Relaxed structures: Fm-3m RbCl(110) on R-3m NaTmS2(10-14)

3 cells of RbCl(110) on 3 of NaTmS2(10-14), with [1-1-2] along [20-2-1]; the film is strained by +3.0% and −1.0% in the plane and −1.0% along its normal. The learned potential PET-MAD placed the film on the substrate, for up to three pairs of terminations. DFT then relaxed up to 6 Å on each side of the interface, with the rest of the substrate held and the rest of the film rigid, and the same atoms of each slab alone.

The interface (24 Cl, 21 Na, 24 Rb, 42 S and 21 Tm atoms), relaxed in r2SCAN+rVV10:
132
Lattice="0 7.9459 0 -11.6881 0 0 0 0 50.4" pbc="T T F"
S -9.737 6.443 7.211
S -5.841 6.443 7.211
S -1.945 6.443 7.211
Na -11.685 4.378 7.341
Na -7.79 4.378 7.341
Na -3.894 4.378 7.341
S -9.739 2.208 7.422
S -5.843 2.208 7.422
S -1.947 2.208 7.422
Tm -7.791 0.276 7.509
Tm -3.895 0.276 7.509
Tm 0.001 0.276 7.509
S -7.792 0.431 10.158
S -3.896 0.431 10.158
S 0 0.431 10.158
Tm -9.741 2.361 10.156
Tm -5.844 2.361 10.156
Tm -1.948 2.361 10.156
S -7.793 4.237 10.249
S -3.897 4.237 10.249
S -0.001 4.237 10.249
Na -9.741 6.289 10.15
Na -5.845 6.289 10.15
Na -1.949 6.289 10.15
S -9.74 2.413 12.925
S -5.844 2.413 12.925
S -1.948 2.413 12.925
Na -7.792 0.305 13.008
Na -3.896 0.305 13.008
Na 0 0.305 13.008
Tm -7.792 4.278 13.008
Tm -3.896 4.278 13.008
Tm 0 4.278 13.008
S -9.74 6.143 13.092
S -5.844 6.143 13.092
S -1.948 6.143 13.092
S -7.792 4.323 15.706
S -3.896 4.323 15.706
S 0 4.323 15.706
Na -9.74 2.215 15.79
Na -5.844 2.215 15.79
Na -1.948 2.215 15.79
Tm -9.74 6.188 15.79
Tm -5.844 6.188 15.79
Tm -1.948 6.188 15.79
S -7.792 0.107 15.873
S -3.896 0.107 15.873
S 0 0.107 15.873
S -9.74 6.233 18.487
S -5.844 6.233 18.487
S -1.948 6.233 18.487
Tm -7.792 0.152 18.571
Tm -3.896 0.152 18.571
Tm 0 0.152 18.571
Na -7.792 4.125 18.571
Na -3.896 4.125 18.571
Na 0 4.125 18.571
S -9.74 2.018 18.654
S -5.844 2.018 18.654
S -1.948 2.018 18.654
S -7.782 0.215 21.284
S -3.897 0.211 21.254
S -0.011 0.207 21.256
S -7.794 3.944 21.322
Tm -9.751 2.042 21.363
Tm -5.824 2.061 21.367
Tm -1.962 2.093 21.397
Na -1.927 6.028 21.417
Na -9.768 6.054 21.398
Na -5.839 6.064 21.37
S -0.003 3.905 21.518
S -3.896 3.951 21.497
Tm -7.792 4.085 23.863
S -9.664 2.143 24.05
Na -11.573 7.906 23.965
Na -3.993 7.902 23.961
S -2.03 2.095 24.117
S -5.848 2.218 24.119
Tm -0.017 3.926 24.237
Tm -3.879 4.162 24.221
S -5.903 5.857 24.225
S -9.761 5.766 24.323
S -1.859 5.881 24.288
Na -7.805 7.941 24.43
Cl -0.003 3.116 26.924
Rb -1.916 0.048 26.984
Cl -3.869 4.664 26.972
Cl -7.842 0.013 27.313
Rb -5.995 2.455 27.37
Rb -9.664 5.474 27.481
Rb -5.769 6.51 29.28
Cl -3.837 1.211 29.386
Rb -9.828 1.411 29.351
Rb -1.948 3.956 29.393
Cl -0.118 6.734 29.427
Cl -7.794 3.958 29.539
Rb -5.862 2.644 31.715
Cl -0.018 2.644 31.715
Rb -9.758 5.293 31.715
Cl -3.914 5.293 31.715
Cl -7.81 7.941 31.715
Rb -1.966 7.941 31.715
Rb -9.758 1.32 34.008
Cl -3.914 1.32 34.008
Cl -7.81 3.968 34.008
Rb -1.966 3.968 34.008
Rb -5.862 6.617 34.008
Cl -0.018 6.617 34.008
Rb -5.862 2.644 36.302
Cl -0.018 2.644 36.302
Rb -9.758 5.293 36.302
Cl -3.914 5.293 36.302
Cl -7.81 7.941 36.302
Rb -1.966 7.941 36.302
Rb -9.758 1.32 38.595
Cl -3.914 1.32 38.595
Cl -7.81 3.968 38.595
Rb -1.966 3.968 38.595
Rb -5.862 6.617 38.595
Cl -0.018 6.617 38.595
Cl -7.808 0.004 40.945
Rb -1.958 0.001 40.923
Rb -5.854 2.65 40.923
Cl -0.016 2.653 40.945
Rb -9.75 5.298 40.923
Cl -3.912 5.302 40.945
Rb -9.76 1.324 43.098
Cl -3.91 1.32 43.116
Cl -7.806 3.969 43.116
Rb -1.968 3.973 43.098
Rb -5.864 6.622 43.098
Cl -0.014 6.618 43.116

The strained slab of Fm-3m RbCl(110) alone (24 Cl and 24 Rb atoms), relaxed in r2SCAN+rVV10:
48
Lattice="0 7.9459 0 -11.6881 0 0 0 0 30.24" pbc="T T F"
Cl -7.812 0.011 7.156
Rb -1.976 0.014 7.187
Rb -5.869 2.664 7.186
Cl -0.021 2.661 7.155
Rb -9.763 5.31 7.186
Cl -3.916 5.311 7.156
Rb -9.758 1.339 9.344
Cl -3.917 1.345 9.342
Cl -7.813 3.991 9.343
Rb -1.966 3.99 9.346
Cl -0.021 6.641 9.341
Rb -5.863 6.638 9.35
Cl -7.811 0.019 11.684
Rb -1.967 0.019 11.684
Rb -5.863 2.667 11.684
Cl -0.019 2.667 11.684
Rb -9.759 5.316 11.684
Cl -3.915 5.316 11.684
Rb -9.759 1.343 13.978
Cl -3.915 1.343 13.978
Cl -7.811 3.992 13.978
Rb -1.967 3.992 13.978
Rb -5.863 6.64 13.978
Cl -0.019 6.64 13.978
Cl -7.811 0.019 16.271
Rb -1.967 0.019 16.271
Rb -5.863 2.667 16.271
Cl -0.019 2.667 16.271
Rb -9.759 5.316 16.271
Cl -3.915 5.316 16.271
Rb -9.759 1.343 18.564
Cl -3.915 1.343 18.564
Cl -7.811 3.992 18.564
Rb -1.967 3.992 18.564
Rb -5.863 6.64 18.564
Cl -0.019 6.64 18.564
Cl -7.809 0.028 20.914
Rb -1.96 0.024 20.892
Rb -5.856 2.673 20.892
Cl -0.017 2.676 20.914
Rb -9.752 5.322 20.892
Cl -3.913 5.325 20.914
Rb -9.761 1.347 23.067
Cl -3.911 1.344 23.085
Cl -7.807 3.992 23.085
Rb -1.969 3.996 23.067
Rb -5.865 6.645 23.067
Cl -0.015 6.641 23.085
